Relaxed point defects in PoPb2O6 (P-31m)

Each is one defect in a periodic cell, named by the atoms that it adds and removes. Nearby atoms may have rearranged, and its site needn't be the most stable one. Unless it was free, the lattice is the bulk crystal's, which may come from another functional.

O in place of one Pb atom (O37Pb11Po6, charge -1, atomic moments summing to 0.9 μB), loosely relaxed in r2SCAN:
54
Lattice="0 9.7328 0 8.4289 4.8664 0 -2.8096 4.8664 -9.4447" pbc="T T T"
Po 2.896 14.584 -9.393
O -0.745 8.166 -8.466
O -1.023 14.624 -8.28
O 4.616 14.56 -8.339
O 1.992 16.26 -8.29
O 2.159 9.876 -8.153
O -0.954 11.311 -8.237
O 4.757 17.721 -8.222
O 1.809 12.973 -8.105
O 4.806 11.493 -7.894
Pb 0.055 6.597 -7.336
O 5.628 12.3 -7.176
Pb 2.924 8.139 -7.08
Pb -0.125 13.009 -7.1
Pb 5.619 15.911 -7.088
Pb 2.738 11.464 -6.821
O 6.39 11.588 -6.297
O 0.984 8.111 -6.068
O 0.645 5.003 -6.011
O 6.468 7.979 -5.971
O 3.771 6.459 -5.937
O 3.794 9.739 -5.86
O 0.803 11.402 -5.873
O 6.621 14.546 -5.849
O 3.57 13.039 -5.73
Po -0.094 9.708 -4.792
Po 2.765 4.867 -4.725
Po 5.634 9.608 -4.707
O -1.004 7.947 -3.597
O 4.746 8.172 -3.579
O 2.004 9.769 -3.565
O 4.611 14.612 -3.588
O -0.954 11.332 -3.492
O 4.682 11.257 -3.517
O -0.864 4.771 -3.416
O 1.779 6.659 -3.415
O 1.812 12.957 -3.448
Pb 5.593 12.918 -2.501
Pb 5.635 6.459 -2.416
Pb 2.809 8.206 -2.374
Pb 2.805 11.347 -2.359
Pb -0.018 6.453 -2.32
Pb 0.017 3.191 -2.245
O 3.8 3.235 -1.308
O 6.473 4.764 -1.313
O 3.841 6.668 -1.327
O 0.938 1.557 -1.198
O 1.014 4.877 -1.152
O 6.607 7.968 -1.15
O 0.866 8.172 -1.171
O 3.604 9.755 -1.157
O 6.573 11.35 -1.228
Po 2.855 4.868 -0.011
Po 8.389 14.468 -0.038

O in place of one Pb atom (O37Pb11Po6, charge -3, atomic moments summing to 0.9 μB), loosely relaxed in r2SCAN:
54
Lattice="0 9.7328 0 8.4289 4.8664 0 -2.8096 4.8664 -9.4447" pbc="T T T"
Po 0.098 9.736 -9.405
Po 2.818 14.649 -9.368
O -0.679 8.29 -8.266
O 4.511 11.321 -8.297
O -0.954 14.605 -8.274
O 4.558 14.653 -8.333
O 1.992 9.83 -8.171
O -0.938 11.341 -8.215
O 1.844 13.003 -8.157
O 1.82 16.256 -8.187
O 4.716 17.736 -8.225
O 5.517 12.152 -7.971
Pb -0.172 6.626 -7.095
Pb 2.838 8.117 -7.095
Pb -0.059 13.017 -7.099
Pb 5.623 15.94 -7.074
Pb 2.81 11.477 -6.868
O 0.837 4.917 -5.968
O 3.75 6.474 -5.952
O 6.529 8.026 -5.985
O 3.788 9.739 -5.966
O 0.977 8.123 -5.931
O 6.586 11.187 -5.878
O 0.88 11.419 -5.901
O 3.607 13.056 -5.767
O 6.628 14.606 -5.81
Po 2.741 4.85 -4.753
Po 5.714 9.7 -4.772
Po -0.065 9.75 -4.756
O 4.685 8.023 -3.554
O -0.854 4.8 -3.471
O -0.939 8.058 -3.522
O 2.005 9.763 -3.543
O 4.684 11.325 -3.518
O 4.677 14.621 -3.529
O 1.792 6.594 -3.434
O -0.935 11.385 -3.437
O 1.816 12.953 -3.44
Pb 5.605 12.971 -2.485
Pb 5.624 6.493 -2.364
Pb 2.855 8.149 -2.422
Pb 2.82 11.347 -2.354
Pb -0.018 6.451 -2.343
Pb 0.012 3.224 -2.225
O 3.807 3.218 -1.259
O 6.505 4.807 -1.254
O 0.961 1.579 -1.182
O 0.915 4.878 -1.152
O 3.836 6.652 -1.226
O 0.944 8.088 -1.201
O 6.568 8.09 -1.171
O 3.609 9.735 -1.197
O 6.562 11.412 -1.248
Po 0.031 9.551 -0.058

O in place of one Pb atom (O37Pb11Po6, charge -5, atomic moments summing to 0.9 μB), loosely relaxed in r2SCAN:
54
Lattice="0 9.7328 0 8.4289 4.8664 0 -2.8096 4.8664 -9.4447" pbc="T T T"
Po 5.439 9.768 -9.351
Po 2.696 14.639 -9.408
Po 0.004 9.601 -9.196
O -0.14 7.474 -8.962
O 4.616 14.677 -8.665
O 4.546 11.314 -8.308
O 4.622 17.913 -8.347
O 1.724 13.005 -8.207
O -1.129 14.635 -8.17
O 1.876 9.724 -8.104
O 1.98 16.081 -8.097
O -1.085 11.267 -7.984
O -1.232 8.729 -7.597
Pb 2.933 8.046 -7.089
Pb -0.198 12.972 -7.063
Pb -0.27 6.618 -7.009
Pb 2.913 11.519 -7.023
Pb 5.611 15.086 -6.961
O 3.683 13.314 -6.053
O 0.697 4.904 -6.006
O 3.898 6.406 -6.011
O 1.055 7.981 -5.958
O 3.74 9.748 -5.941
O 1.02 11.465 -5.932
O 6.49 8.141 -5.828
O 6.453 11.316 -5.79
O 6.458 14.539 -5.21
Po 2.674 4.909 -4.793
Po 5.671 9.712 -4.784
Po 0.068 9.762 -4.66
O 4.512 11.481 -3.635
O 1.825 13.003 -3.573
O -0.826 4.92 -3.485
O 4.508 8.012 -3.523
O -0.888 11.33 -3.499
O 4.44 14.665 -3.521
O 1.74 6.595 -3.394
O -0.799 8.146 -3.417
O 1.924 9.768 -3.425
Pb 5.611 13.019 -2.64
Pb -0.037 3.265 -2.364
Pb 5.509 6.495 -2.401
Pb 2.753 8.116 -2.25
Pb 2.794 11.462 -2.306
Pb -0.012 6.468 -2.146
O 6.42 11.392 -1.363
O 0.91 1.695 -1.308
O 3.916 3.288 -1.335
O 6.393 4.856 -1.347
O 6.497 8.084 -1.347
O 0.95 4.787 -1.178
O 3.581 9.807 -1.171
O 3.769 6.595 -1.109
O 0.948 8.045 -1.047

O in place of one Po atom (O37Pb12Po5, charge -2), loosely relaxed in r2SCAN:
54
Lattice="0 9.7328 0 8.4289 4.8664 0 -2.8096 4.8664 -9.4447" pbc="T T T"
O 4.647 9.174 -9.435
O 4.32 17.766 -8.614
O 1.876 13.002 -8.291
O 4.714 14.691 -8.277
O -0.915 8.141 -8.19
O -0.934 11.326 -8.201
O 4.577 11.624 -8.238
O -0.727 14.581 -8.194
O 1.858 16.251 -8.227
O 1.817 9.773 -8.103
Pb -0.031 6.451 -7.099
Pb 2.85 11.415 -7.113
Pb 0.034 12.994 -7.121
Pb 5.603 13 -7.102
Pb 5.636 16.237 -7.149
Pb 2.733 8.151 -7.045
O 3.823 6.624 -6.033
O 6.508 8.117 -6.018
O 3.8 9.736 -5.963
O 0.992 11.467 -5.958
O 1.022 4.869 -5.89
O 0.883 8.052 -5.912
O 6.552 11.367 -5.889
O 3.75 12.987 -5.887
O 6.469 14.591 -5.935
Po 5.594 9.728 -4.762
Po -0.02 9.721 -4.702
Po 2.787 14.581 -4.736
O 1.905 6.468 -3.568
O 1.895 9.722 -3.594
O 1.905 13.041 -3.586
O -0.786 4.854 -3.535
O 4.632 8.059 -3.517
O -0.915 8.157 -3.511
O 4.607 11.346 -3.546
O -0.961 11.311 -3.443
O 4.844 14.602 -3.414
Pb 0.076 6.486 -2.374
Pb 2.819 8.094 -2.359
Pb 2.767 11.35 -2.377
Pb 5.622 12.895 -2.402
Pb 0.034 3.267 -2.342
Pb 5.639 6.505 -2.313
O 6.565 11.269 -1.372
O 1.033 1.809 -1.279
O 1.094 7.904 -1.26
O 6.534 8.148 -1.281
O 3.769 9.746 -1.264
O 3.759 3.231 -1.244
O 0.948 4.859 -1.161
O 3.836 6.475 -1.184
O 6.319 4.6 -0.844
Po 2.809 4.822 -0.015
Po 5.578 9.761 -0.004

O in place of one Po atom (O37Pb12Po5, charge -4), loosely relaxed in r2SCAN:
54
Lattice="0 9.7328 0 8.4289 4.8664 0 -2.8096 4.8664 -9.4447" pbc="T T T"
O 5.122 10.475 -8.8
O 4.519 11.603 -8.404
O 1.9 12.956 -8.255
O -0.664 14.594 -8.282
O 4.695 14.551 -8.259
O 1.905 16.185 -8.287
O 4.585 17.576 -8.297
O -0.904 8.124 -8.181
O 1.871 9.732 -8.185
O -0.911 11.307 -8.169
Pb 2.863 8.084 -7.174
Pb 0.031 6.445 -7.144
Pb -0.003 13.007 -7.15
Pb 5.596 16.217 -7.129
Pb 2.771 11.361 -6.973
Pb 5.641 12.99 -6.998
O 0.997 8.04 -6.021
O 3.832 9.689 -5.953
O 0.93 4.855 -5.919
O 3.762 6.521 -5.905
O 6.561 8.109 -5.929
O 6.562 11.254 -5.942
O 0.899 11.421 -5.91
O 3.743 12.988 -5.867
O 6.502 14.647 -5.906
Po 2.798 4.899 -4.725
Po 0.011 9.716 -4.686
Po 5.654 9.673 -4.738
O 1.861 6.504 -3.558
O -0.951 8.056 -3.597
O 1.935 9.725 -3.605
O -0.92 11.318 -3.552
O 1.891 12.991 -3.567
O 4.672 14.596 -3.566
O -0.806 4.847 -3.513
O 4.651 8.004 -3.494
O 4.65 11.388 -3.504
Pb 0.053 3.219 -2.362
Pb 2.801 11.358 -2.36
Pb 5.613 12.975 -2.381
Pb 5.628 6.422 -2.342
Pb 0.033 6.494 -2.329
Pb 2.798 8.086 -2.343
O 1.056 1.766 -1.276
O 6.363 4.808 -1.269
O 1.037 7.959 -1.263
O 6.565 8.106 -1.317
O 3.793 9.714 -1.3
O 6.544 11.29 -1.312
O 3.752 3.232 -1.194
O 0.93 4.854 -1.178
O 3.76 6.478 -1.192
Po 2.826 4.84 -0.006
Po 5.638 9.706 -0.016

O in place of one Po atom (O37Pb12Po5, charge -6, atomic moments summing to 1.7 μB), loosely relaxed in r2SCAN:
54
Lattice="0 9.7328 0 8.4289 4.8664 0 -2.8096 4.8664 -9.4447" pbc="T T T"
O 5.349 9.739 -9.407
O 2.032 9.73 -8.386
O -0.78 14.596 -8.361
O 1.832 12.96 -8.298
O 1.844 16.215 -8.272
O 4.538 11.64 -8.209
O 4.694 14.593 -8.167
O 4.516 17.537 -8.243
O -1.059 8.113 -8.11
O -1.037 11.338 -8.097
Pb -0.067 6.443 -7.207
Pb 2.798 8.089 -7.157
Pb 2.794 11.371 -7.166
Pb -0.064 13.021 -7.2
Pb 5.557 12.959 -6.964
Pb 5.556 16.236 -6.992
O 0.973 8.045 -6.081
O 0.988 11.432 -6.066
O 0.672 4.863 -5.954
O 6.498 8.151 -5.91
O 3.725 9.732 -5.928
O 6.518 11.324 -5.882
O 3.712 12.909 -5.851
O 3.738 6.571 -5.837
O 6.404 14.601 -5.827
Po 2.768 4.866 -4.756
Po 0.056 9.732 -4.719
Po 5.541 9.732 -4.711
O 1.868 6.512 -3.589
O -0.781 8.157 -3.63
O -0.765 11.323 -3.641
O 1.867 12.963 -3.596
O 4.393 14.577 -3.602
O -0.842 4.863 -3.537
O 4.629 8.091 -3.459
O 1.89 9.731 -3.546
O 4.653 11.376 -3.442
Pb 0.032 3.22 -2.411
Pb 0.03 6.51 -2.424
Pb 5.619 6.386 -2.264
Pb 2.797 8.09 -2.325
Pb 2.809 11.377 -2.347
Pb 5.636 13.075 -2.194
O 3.77 9.73 -1.277
O 1.092 1.876 -1.241
O 0.949 4.867 -1.237
O 1.069 7.854 -1.234
O 6.654 8.26 -1.238
O 6.665 11.181 -1.235
O 3.582 3.283 -1.102
O 3.589 6.438 -1.107
O 7.699 14.623 -1.092
Po 2.706 4.862 -0.03
Po 5.734 9.721 -0.022

O in place of one Po atom (O37Pb12Po5, charge -1, atomic moments summing to 0.9 μB), loosely relaxed in r2SCAN:
54
Lattice="0 9.7328 0 8.4289 4.8664 0 -2.8096 4.8664 -9.4447" pbc="T T T"
Po 2.743 14.612 -9.441
O 4.48 17.909 -8.641
O 1.866 13.008 -8.295
O 4.717 14.696 -8.269
O -0.933 8.14 -8.208
O 1.893 9.732 -8.155
O -0.926 11.299 -8.201
O 4.556 11.589 -8.249
O -0.729 14.589 -8.192
O 1.853 16.275 -8.207
Pb -0.051 6.462 -7.094
Pb 2.835 11.405 -7.112
Pb 0.016 12.988 -7.134
Pb 5.583 12.973 -7.121
Pb 5.68 16.188 -7.096
Pb 2.709 8.15 -7.025
O 3.843 6.681 -6.068
O 6.52 8.101 -6.008
O 3.799 9.721 -5.976
O 0.982 11.444 -5.993
O 1.008 4.859 -5.877
O 0.851 8.06 -5.905
O 6.533 11.362 -5.892
O 3.728 12.978 -5.897
O 6.455 14.539 -5.911
Po 5.581 9.72 -4.776
Po -0.033 9.712 -4.687
Po 2.741 14.556 -4.735
O 1.878 6.463 -3.562
O 1.874 9.71 -3.581
O 4.583 11.313 -3.56
O 1.896 13.041 -3.597
O -0.805 4.86 -3.497
O 4.586 8.073 -3.541
O -0.925 8.169 -3.483
O -0.974 11.334 -3.455
O 4.897 14.589 -3.383
Pb 0.061 6.484 -2.364
Pb 5.621 6.563 -2.361
Pb 2.757 11.327 -2.372
Pb 5.601 12.869 -2.434
Pb 0.02 3.259 -2.336
Pb 2.789 8.088 -2.345
O 1.025 1.807 -1.28
O 3.775 3.213 -1.257
O 6.517 8.171 -1.274
O 6.559 11.342 -1.332
O 0.951 4.848 -1.156
O 3.843 6.472 -1.196
O 1.07 7.894 -1.23
O 3.757 9.731 -1.25
O 6.534 4.655 -0.832
Po 2.784 4.808 -0.023
O 7.579 14.1 -0.006

O in place of one Po atom (O37Pb12Po5, charge -3, atomic moments summing to 0.9 μB), loosely relaxed in r2SCAN:
54
Lattice="0 9.7328 0 8.4289 4.8664 0 -2.8096 4.8664 -9.4447" pbc="T T T"
O 5.153 10.386 -8.797
O 4.58 11.493 -8.332
O -0.681 14.596 -8.264
O 1.898 16.179 -8.297
O 4.572 17.565 -8.291
O -0.938 8.127 -8.172
O 1.883 9.743 -8.186
O -0.917 11.324 -8.166
O 1.914 12.922 -8.232
O 4.727 14.521 -8.22
Pb 2.85 8.07 -7.169
Pb 0.034 6.449 -7.145
Pb -0.007 13.016 -7.129
Pb 5.598 16.233 -7.108
Pb 2.736 11.333 -6.999
Pb 5.679 13.022 -7.005
O 0.994 8.04 -6.023
O 3.795 9.724 -5.977
O 6.536 11.317 -5.974
O 3.819 12.858 -5.951
O 0.927 4.865 -5.91
O 3.762 6.527 -5.89
O 6.541 8.146 -5.929
O 0.898 11.432 -5.904
O 6.501 14.666 -5.885
Po 2.803 4.889 -4.734
Po 0.01 9.721 -4.675
Po 5.626 9.715 -4.744
O 1.899 6.439 -3.576
O -0.961 8.06 -3.588
O 1.945 9.734 -3.593
O -0.92 11.326 -3.566
O 1.897 12.987 -3.568
O 4.674 14.587 -3.565
O -0.832 4.855 -3.526
O 4.654 8.042 -3.504
O 4.646 11.401 -3.472
Pb 0.05 3.226 -2.384
Pb 5.622 6.436 -2.375
Pb 0.026 6.485 -2.357
Pb 2.803 8.091 -2.363
Pb 2.804 11.365 -2.335
Pb 5.616 12.988 -2.345
O 1.045 1.787 -1.276
O 6.365 4.85 -1.271
O 1.038 7.948 -1.305
O 6.571 8.094 -1.309
O 3.8 9.708 -1.271
O 6.544 11.284 -1.298
O 3.746 3.254 -1.184
O 0.927 4.865 -1.184
O 3.749 6.482 -1.205
Po 2.804 4.878 -0.026
Po 5.636 9.703 -0.027

Pb in place of one O atom (O35Pb13Po6, charge +2), loosely relaxed in r2SCAN:
54
Lattice="0 9.7328 0 8.4289 4.8664 0 -2.8096 4.8664 -9.4447" pbc="T T T"
Po 2.917 14.781 -9.431
Pb -0.177 13.231 -8.775
O -1.061 8.212 -8.392
O 1.994 13.107 -8.362
O -0.873 11.16 -8.253
O 4.599 11.339 -8.3
O 4.723 14.692 -8.286
O 2.028 16.31 -8.294
O 1.941 9.765 -8.238
O 4.63 17.833 -8.217
Pb -0.083 6.315 -7.262
Pb 2.674 11.48 -7.175
Pb 5.597 13.014 -7.171
Pb 2.777 8.138 -7.057
Pb 5.74 16.289 -7.121
O -1.778 3.454 -6.187
O 3.834 6.54 -5.95
O 0.856 8.095 -6.025
O 3.648 9.83 -5.966
O 0.875 11.306 -5.955
O 3.75 12.988 -6.043
O 1.203 4.772 -5.881
O 6.346 11.451 -5.924
O 6.449 14.629 -5.944
Pb 0.004 13 -5.026
Po -0.029 9.561 -4.826
Po 5.422 9.926 -4.843
Po 2.991 14.678 -4.792
O 1.885 6.488 -3.657
O 1.886 9.741 -3.655
O -0.998 8.014 -3.619
O 4.651 8.097 -3.611
O 4.572 11.403 -3.585
O -0.787 4.721 -3.531
O -0.868 11.594 -3.516
O 1.688 12.946 -3.499
O 4.88 14.693 -3.428
Pb 2.798 8.118 -2.599
Pb 0.05 6.478 -2.507
Pb 5.615 6.635 -2.364
Pb 2.74 11.308 -2.422
Pb 5.612 12.967 -2.426
Pb 0.048 3.262 -1.937
O 3.74 3.161 -1.362
O 0.97 8.089 -1.361
O 6.662 11.448 -1.347
O 6.59 4.912 -1.245
O 0.936 4.993 -1.177
O 3.721 6.689 -1.188
O 3.612 9.703 -1.245
O 0.964 1.549 -1.124
O 6.564 8.085 -1.121
Po 2.816 4.808 -0.011
Po 8.192 4.877 -0.023

Pb in place of one O atom (O35Pb13Po6, charge +4), loosely relaxed in r2SCAN:
54
Lattice="0 9.7328 0 8.4289 4.8664 0 -2.8096 4.8664 -9.4447" pbc="T T T"
Pb -0.27 13.438 -8.579
O 4.513 11.394 -8.37
O 1.895 13.092 -8.381
O -0.887 8.084 -8.277
O -0.793 11.292 -8.315
O 4.733 14.629 -8.329
O 4.656 17.774 -8.261
O 1.979 9.772 -8.234
O 1.821 16.32 -8.17
Pb 2.652 11.507 -7.153
Pb 5.616 12.953 -7.24
Pb 5.781 16.211 -7.181
Pb 2.871 8.157 -7.08
Pb 0.063 6.578 -6.977
O 6.538 11.227 -6.249
O 6.585 8.216 -6.086
O 1.022 4.876 -6.002
O 3.867 6.516 -5.976
O 3.698 9.827 -5.979
O 3.789 12.984 -6.044
O 6.529 14.55 -6.03
O 1.007 8.165 -5.882
O 0.872 11.329 -5.911
Pb -0.006 13.03 -5.002
Po 5.41 9.811 -4.802
Po 3.024 14.718 -4.804
Po -0.028 9.618 -4.746
O -0.999 7.943 -3.682
O 1.897 6.484 -3.597
O 4.619 8.155 -3.637
O 1.876 9.758 -3.597
O 4.55 11.344 -3.59
O 4.849 14.671 -3.592
O -0.789 4.71 -3.505
O -0.886 11.572 -3.482
O 1.645 12.97 -3.499
Pb 2.771 8.123 -2.525
Pb 5.601 12.929 -2.514
Pb 0.048 6.477 -2.434
Pb 5.61 6.609 -2.449
Pb 2.72 11.338 -2.398
Pb 0.023 3.294 -1.894
O 3.753 3.216 -1.414
O 6.616 11.421 -1.354
O 6.539 4.892 -1.342
O 3.779 6.578 -1.285
O 0.96 8.114 -1.286
O 6.47 8.167 -1.181
O 3.585 9.684 -1.18
O 0.938 1.578 -1.092
O 0.951 4.986 -1.099
Po 8.119 4.89 -0.072
Po 2.92 4.861 -0.04
Po 5.672 9.841 -0.013

Pb in place of one O atom (O35Pb13Po6, charge +6), loosely relaxed in r2SCAN:
54
Lattice="0 9.7328 0 8.4289 4.8664 0 -2.8096 4.8664 -9.4447" pbc="T T T"
Po 0.076 9.507 -9.435
Po 5.343 9.818 -9.419
Po 2.911 14.801 -9.416
Pb 0.017 12.868 -9.302
O 4.482 11.417 -8.368
O -0.872 8.045 -8.265
O -0.858 11.273 -8.293
O 4.695 14.69 -8.306
O 1.943 9.782 -8.216
O 1.787 13.179 -8.239
O 1.815 16.349 -8.156
O 4.62 17.822 -8.242
Pb 5.598 12.982 -7.267
Pb 2.614 11.487 -7.091
Pb 5.747 16.31 -7.12
Pb 2.846 8.187 -7.042
Pb 0.11 6.524 -6.902
O -1.882 6.359 -6.33
O 6.579 8.341 -6.118
O 3.793 12.948 -6.05
O 6.477 14.577 -6.066
O 1.108 4.884 -5.931
O 3.842 6.538 -5.94
O 3.689 9.846 -5.932
O 0.791 11.301 -5.925
O 0.975 8.18 -5.849
Pb -0.01 13.044 -5.051
Po -0.124 9.639 -4.755
Po 5.463 9.883 -4.805
Po 3.044 14.666 -4.789
O 1.868 6.443 -3.663
O 4.723 8.164 -3.703
O 1.816 9.851 -3.677
O -0.967 7.928 -3.585
O -0.794 4.735 -3.519
O 4.567 11.342 -3.459
O -0.911 11.591 -3.508
O 1.656 12.985 -3.523
O 4.878 14.673 -3.475
Pb 2.78 8.169 -2.914
Pb 0.089 6.445 -2.389
Pb 5.619 6.625 -2.385
Pb 2.684 11.363 -2.399
Pb 5.642 12.941 -2.419
Pb -0.025 3.283 -1.948
O 3.764 3.163 -1.31
O 6.598 4.921 -1.251
O 3.688 6.668 -1.347
O 1.125 8.108 -1.288
O 3.492 9.594 -1.195
O 6.675 11.437 -1.245
O 0.933 1.615 -1.09
O 0.955 4.924 -1.087
O 6.446 8.192 -1.144

Pb in place of one O atom (O35Pb13Po6, charge +3, atomic moments summing to 0.9 μB), loosely relaxed in r2SCAN:
54
Lattice="0 9.7328 0 8.4289 4.8664 0 -2.8096 4.8664 -9.4447" pbc="T T T"
Pb -0.215 13.347 -8.706
O 1.947 13.102 -8.372
O -0.976 8.176 -8.332
O -0.841 11.236 -8.292
O 4.559 11.365 -8.331
O 4.724 14.669 -8.306
O 1.956 16.309 -8.251
O 1.953 9.767 -8.231
O 4.636 17.811 -8.233
Pb 2.661 11.492 -7.167
Pb 5.603 12.991 -7.201
Pb -0.01 6.42 -7.149
Pb 2.816 8.148 -7.059
Pb 5.757 16.264 -7.148
O -1.818 3.415 -6.127
O 6.437 11.368 -6.052
O 3.848 6.528 -5.959
O 0.914 8.099 -5.972
O 3.67 9.828 -5.967
O 3.767 12.983 -6.045
O 6.48 14.603 -5.984
O 1.14 4.81 -5.92
O 0.869 11.308 -5.94
Pb 0.003 13.005 -5.017
Po -0.031 9.575 -4.797
Po 5.421 9.869 -4.826
Po 3.002 14.696 -4.796
O 1.888 6.477 -3.627
O -1.001 7.986 -3.633
O 4.639 8.13 -3.629
O 1.88 9.744 -3.635
O 4.566 11.379 -3.585
O -0.785 4.713 -3.52
O -0.874 11.571 -3.508
O 1.671 12.951 -3.502
O 4.858 14.685 -3.498
Pb 2.785 8.115 -2.576
Pb 0.048 6.474 -2.467
Pb 5.6 12.955 -2.461
Pb 5.613 6.626 -2.408
Pb 2.732 11.317 -2.412
Pb 0.044 3.27 -1.925
O 3.741 3.182 -1.379
O 6.554 4.907 -1.284
O 0.973 8.097 -1.32
O 6.642 11.441 -1.342
O 3.752 6.651 -1.231
O 6.53 8.118 -1.154
O 3.591 9.683 -1.217
O 0.957 1.56 -1.106
O 0.939 4.984 -1.137
Po 2.867 4.841 -0.032
Po 8.147 4.885 -0.045
Po 5.715 9.881 -0.001

Pb in place of one O atom (O35Pb13Po6, charge +5, atomic moments summing to 0.8 μB), loosely relaxed in r2SCAN:
54
Lattice="0 9.7328 0 8.4289 4.8664 0 -2.8096 4.8664 -9.4447" pbc="T T T"
Po 2.917 14.772 -9.429
Pb -0.102 13.102 -9.011
O 4.517 11.394 -8.375
O -0.874 8.078 -8.275
O -0.86 11.197 -8.29
O 1.942 13.149 -8.292
O 4.712 14.668 -8.315
O 4.623 17.797 -8.251
O 1.948 9.78 -8.216
O 1.815 16.334 -8.165
Pb 5.616 12.966 -7.258
Pb 2.846 8.178 -7.054
Pb 2.654 11.488 -7.111
Pb 5.746 16.269 -7.131
Pb 0.091 6.524 -6.952
O -1.877 6.339 -6.312
O 6.583 8.293 -6.125
O 1.082 4.876 -5.956
O 3.839 6.532 -5.954
O 3.825 12.941 -6.034
O 6.463 14.561 -6.019
O 0.969 8.162 -5.868
O 3.697 9.831 -5.949
O 0.828 11.314 -5.936
Pb -0.011 13.031 -5.05
Po -0.091 9.631 -4.755
Po 5.444 9.849 -4.8
Po 3.033 14.684 -4.794
O 4.676 8.161 -3.664
O 1.846 9.81 -3.665
O 1.895 6.439 -3.635
O -1.002 7.941 -3.646
O -0.79 4.727 -3.536
O 4.577 11.356 -3.531
O -0.924 11.594 -3.499
O 1.657 12.97 -3.536
O 4.82 14.712 -3.451
Pb 2.763 8.148 -2.743
Pb 5.624 12.95 -2.451
Pb 0.063 6.453 -2.428
Pb 2.712 11.35 -2.418
Pb 5.585 6.644 -2.347
Pb 0.006 3.268 -1.954
O 3.759 3.178 -1.357
O 6.575 4.922 -1.269
O 1.028 8.099 -1.333
O 6.66 11.442 -1.299
O 3.683 6.751 -1.194
O 6.481 8.199 -1.154
O 3.541 9.65 -1.227
O 0.942 1.589 -1.102
O 0.949 4.933 -1.114
Po 2.881 4.74 -0.018
Po 8.155 4.916 -0.011

Pb in place of one Po atom (O36Pb13Po5, charge -2), loosely relaxed in r2SCAN:
54
Lattice="0 9.7328 0 8.4289 4.8664 0 -2.8096 4.8664 -9.4447" pbc="T T T"
Po 0.007 9.729 -9.443
O 4.716 14.597 -8.259
O -0.935 8.106 -8.193
O 1.889 9.732 -8.196
O -0.93 11.351 -8.182
O 4.61 11.478 -8.171
O 1.861 12.965 -8.241
O -0.739 14.598 -8.198
O 1.87 16.22 -8.228
O 4.59 17.701 -8.188
Pb 0.013 6.475 -7.073
Pb 2.814 8.094 -7.067
Pb 2.813 11.368 -7.073
Pb 0.018 12.985 -7.072
Pb 5.61 12.986 -7.079
Pb 5.606 16.21 -7.088
O 0.909 4.861 -5.888
O 3.763 6.492 -5.906
O 0.957 8.085 -5.945
O 6.559 8.109 -5.941
O 3.733 9.728 -5.911
O 0.966 11.387 -5.931
O 6.57 11.361 -5.927
O 3.75 12.98 -5.92
O 6.501 14.599 -5.932
Po -0.002 9.734 -4.706
Po 5.623 9.728 -4.75
Po 2.811 14.597 -4.728
O 1.86 12.972 -3.55
O 4.714 14.601 -3.569
O -0.876 4.863 -3.524
O 1.874 6.482 -3.537
O -0.947 8.102 -3.529
O 4.657 8.075 -3.524
O 1.891 9.734 -3.546
O -0.936 11.353 -3.514
O 4.666 11.378 -3.511
Pb 0.02 3.252 -2.368
Pb 0.016 6.476 -2.376
Pb 5.605 6.473 -2.383
Pb 2.807 8.095 -2.382
Pb 2.807 11.369 -2.389
Pb 5.609 12.99 -2.382
O 1.033 1.761 -1.267
O 6.363 4.863 -1.255
O 1.012 7.986 -1.284
O 6.553 8.109 -1.275
O 3.733 9.731 -1.26
O 6.559 11.358 -1.265
O 3.753 3.242 -1.229
O 0.906 4.865 -1.193
O 3.762 6.499 -1.216
Pb 0.002 9.731 -0.005
Po 5.614 9.733 -0.013

Pb in place of one Po atom (O36Pb13Po5, charge -1, atomic moments summing to 0.9 μB), relaxed in r2SCAN:
54
Lattice="0 9.7328 0 8.4289 4.8664 0 -2.8096 4.8664 -9.4447" pbc="T T T"
O 4.714 14.6 -8.254
O -0.944 8.106 -8.217
O 1.898 9.733 -8.222
O -0.933 11.344 -8.199
O 4.646 11.412 -8.224
O 1.858 12.963 -8.238
O -0.843 14.595 -8.23
O 1.868 16.223 -8.23
O 4.639 17.775 -8.226
Pb 0.002 6.482 -7.096
Pb 2.818 8.104 -7.089
Pb 2.821 11.358 -7.092
Pb 0.004 12.979 -7.089
Pb 5.611 12.972 -7.096
Pb 5.614 16.221 -7.096
O 0.95 8.095 -5.961
O 0.918 4.864 -5.931
O 3.762 6.499 -5.93
O 6.564 8.106 -5.945
O 3.729 9.728 -5.924
O 0.965 11.381 -5.942
O 6.573 11.363 -5.939
O 3.757 12.966 -5.934
O 6.498 14.595 -5.936
Po -0.002 9.732 -4.724
Po 5.624 9.73 -4.733
Po 2.812 14.598 -4.729
O -0.874 4.867 -3.52
O 1.867 6.496 -3.521
O -0.95 8.1 -3.518
O 4.658 8.083 -3.513
O 1.895 9.734 -3.532
O -0.942 11.355 -3.511
O 4.674 11.367 -3.494
O 1.861 12.964 -3.525
O 4.706 14.598 -3.525
Pb 0.009 3.24 -2.36
Pb 0.012 6.49 -2.36
Pb 5.618 6.484 -2.366
Pb 2.802 8.105 -2.364
Pb 2.806 11.357 -2.367
Pb 5.621 12.981 -2.36
O 6.555 8.119 -1.256
O 0.984 1.688 -1.231
O 3.755 3.239 -1.225
O 0.909 4.861 -1.201
O 6.465 4.867 -1.226
O 3.764 6.5 -1.217
O 0.976 8.05 -1.232
O 3.725 9.729 -1.232
O 6.567 11.357 -1.239
Po 2.816 4.863 -0.003
Pb 0.002 9.731 -0.006
Po 5.617 9.733 -0.007
